Relaxed structures from a DFT study of the aqueous equilibrium [In(H2O)6]³⁺ + NCS⁻ ⇌ [In(NCS)(H2O)5]²⁺ + H2O; ligand, in any protonation state: thiocyanate

They can include metastable forms and fragments. Learned potentials proposed many of the starting structures.

A dissolved species (1 C, 10 H, 1 In, 1 N, 5 O and 1 S atoms, charge +2, singlet), relaxed in B3LYP-D4 in a continuum of water:
19
pbc="F F F"
In -0.044 0.082 0.008
S 3.076 3.632 -1.229
C 2.043 2.475 -0.81
N 1.279 1.623 -0.5
O -1.531 0.58 -1.57
O 1.158 -0.621 1.735
O -1.436 -1.545 0.608
O 0.828 -1.369 -1.432
O -1.303 1.329 1.343
H -2.449 0.665 -1.259
H -1.556 -0.044 -2.318
H 0.982 -1.532 2.027
H 2.122 -0.557 1.615
H -2.111 -1.759 -0.06
H -1.012 -2.389 0.842
H 0.681 -2.307 -1.214
H 1.785 -1.274 -1.584
H -1.641 0.869 2.132
H -0.874 2.141 1.667

A dissolved species (1 C, 12 H, 1 In, 1 N, 6 O and 1 S atoms, charge +2, singlet), relaxed in B3LYP-D4 in a continuum of water:
22
pbc="F F F"
In 0.066 -0.041 -0.028
S 4.453 -2.12 0.507
C 3.021 -1.41 0.321
N 1.968 -0.885 0.186
O -1.932 0.848 -0.303
O 0.204 0.709 2.185
O -0.966 -1.571 1.352
O 0.471 0.562 -2.238
O 0.824 2.127 -0.099
O -0.637 -1.791 -1.356
H -1.293 -1.557 -2.033
H -1.966 1.809 -0.153
H -0.332 0.84 -2.712
H -0.901 -1.3 2.284
H 0.823 2.511 -0.992
H -0.516 1.306 2.45
H 0.369 2.766 0.474
H -1.911 -1.728 1.185
H -2.629 0.46 0.256
H 1.026 1.186 2.389
H 0.854 -0.151 -2.778
H -0.995 -2.57 -0.898

A dissolved species (1 C, 10 H, 1 In, 1 N, 5 O and 1 S atoms, charge +2, singlet), relaxed in B3LYP-D4 in a continuum of water:
19
pbc="F F F"
In -0.075 0.033 -0.059
S -1.33 4.644 -1.068
C -0.877 3.141 -0.725
N -0.54 2.034 -0.469
O 2.097 0.276 -0.475
O 0.243 0.4 2.108
O 0.397 -2.097 0.372
O -0.404 -0.681 -2.126
O -2.178 -0.526 0.383
H -0.199 -2.52 1.015
H 2.532 -0.485 -0.899
H -2.375 -0.656 1.328
H -0.195 -0.042 -2.831
H 0.857 -0.218 2.542
H 0.054 -1.507 -2.361
H 0.552 1.295 2.336
H 1.301 -2.259 0.694
H -2.494 -1.327 -0.071
H 2.635 0.492 0.308

A dissolved species (1 C, 10 H, 1 In, 1 N, 5 O and 1 S atoms, charge +2, singlet), relaxed in B3LYP-D4 in a continuum of water:
19
pbc="F F F"
In -0.044 0.079 -0.045
S 0.972 1.942 -4.447
C 0.644 1.325 -3
N 0.4 0.87 -1.933
O 2.073 -0.312 0.51
O -0.583 -0.718 1.962
O 0.038 2.027 1.007
O -0.261 -1.998 -0.791
O -2.227 0.407 -0.289
H 2.354 0.093 1.35
H 2.31 -1.254 0.574
H -1.425 -1.206 1.993
H 0.085 -1.306 2.356
H 0.237 1.979 1.959
H 0.652 2.682 0.632
H 0.282 -2.22 -1.568
H -0.09 -2.693 -0.131
H -2.703 0.654 0.524
H -2.713 -0.35 -0.662

A dissolved species with 12 outer waters (1 C, 34 H, 1 In, 1 N, 17 O and 1 S atoms, charge +2, singlet), relaxed in B3LYP-D4 in a continuum of water:
55
pbc="F F F"
In -0.314 0.566 -0.041
S 1.649 5.087 -0.229
C 0.994 3.607 -0.241
N 0.519 2.526 -0.254
O -1.861 0.835 -1.586
O 0.973 0.144 1.713
O -1.082 -1.531 0.201
O 1.053 -0.231 -1.571
O -1.884 1.282 1.338
H -2.755 0.667 -1.187
H -1.805 0.282 -2.414
H 1.057 -0.84 1.849
H 1.908 0.513 1.663
H -0.977 -1.99 -0.672
H -0.486 -2.029 0.818
H 0.723 -1.106 -1.896
H 1.994 -0.365 -1.252
H -2.777 0.957 1.065
H -1.71 1.034 2.286
O 2.964 -3.162 0.216
H 2.722 -3.687 -0.562
H 3.217 -2.276 -0.138
O -1.837 -0.681 -3.8
H -2.774 -0.861 -4.076
H -1.395 -0.302 -4.576
O 3.504 -0.598 -0.637
H 4.25 -0.409 -1.225
H 3.598 0.009 0.147
O -6.123 2.203 -0.392
H -6.745 2.228 0.353
H -6.677 2.003 -1.164
O 0.883 -2.521 1.78
H 1.645 -2.854 1.229
H 0.856 -3.061 2.584
O -4.413 -1.166 -4.502
H -4.765 -1.972 -4.092
H -5.006 -0.46 -4.2
O -0.421 -2.393 -2.281
H -0.224 -3.274 -2.632
H -0.971 -1.922 -2.956
O -0.892 0.728 3.754
H -0.079 0.501 3.254
H -1.151 -0.091 4.202
O -4.057 0.471 -0.057
H -4.845 1.063 -0.169
H -4.406 -0.429 0.038
O 3.466 0.947 1.553
H 3.708 1.906 1.491
H 3.972 0.574 2.316
O 4.842 -0.162 3.648
H 4.902 -1.126 3.553
H 4.392 -0.03 4.497
O 4.162 3.586 1.415
H 3.496 4.105 0.92
H 4.985 3.708 0.917

A dissolved species with 12 outer waters (1 C, 36 H, 1 In, 1 N, 18 O and 1 S atoms, charge +2, singlet), relaxed in B3LYP-D4 in a continuum of water:
58
pbc="F F F"
In 0.994 -1.533 -0.198
S 4.305 -4.872 1.234
C 3.215 -3.775 0.774
N 2.415 -2.971 0.438
O -0.53 -0.121 -0.877
O 0.852 -0.512 1.841
O -0.607 -2.732 0.981
O 1.968 -1.549 -2.296
O 2.593 0.135 -0.229
O -0.12 -3.041 -1.642
H -0.983 -2.723 -2.024
H -0.397 0.837 -0.624
H 2.196 -0.666 -2.682
H -0.596 -2.712 1.973
H 2.715 0.547 -1.119
H -0.075 -0.422 2.181
H 2.385 0.886 0.375
H -1.479 -2.355 0.716
H -1.418 -0.425 -0.515
H 1.199 0.408 1.852
H 1.383 -2 -2.925
H -0.35 -3.833 -1.132
O -4.051 0.178 1.808
H -4.357 1.065 1.561
H -4.773 -0.2 2.336
O -0.144 2.502 -0.554
H 0.076 2.666 -1.504
H -0.944 3.019 -0.372
O -1.521 -0.003 3.068
H -1.2 0.898 3.313
H -2.39 0.112 2.627
O 1.629 2.101 1.471
H 2.337 2.775 1.625
H 1.052 2.429 0.742
O -2.475 -2.182 -2.711
H -2.872 -2.787 -3.357
H -2.221 -1.382 -3.217
O 0.452 2.474 -3.232
H 0.398 3.211 -3.859
H -0.214 1.81 -3.526
O -2.702 -1.303 -0.039
H -3.368 -0.816 0.497
H -3.097 -1.598 -0.881
O -1.376 0.362 -3.483
H -2.198 0.861 -3.357
H -1.052 0.181 -2.57
O -0.753 -2.573 3.7
H -1.464 -3.127 4.057
H -1.118 -1.659 3.682
O 2.673 0.985 -2.808
H 3.445 1.246 -3.333
H 1.934 1.599 -3.048
O -0.243 2.372 3.58
H 0.427 2.344 2.859
H -0.726 3.2 3.442
O 3.623 3.887 1.976
H 3.311 4.784 2.175
H 4.234 4.001 1.231
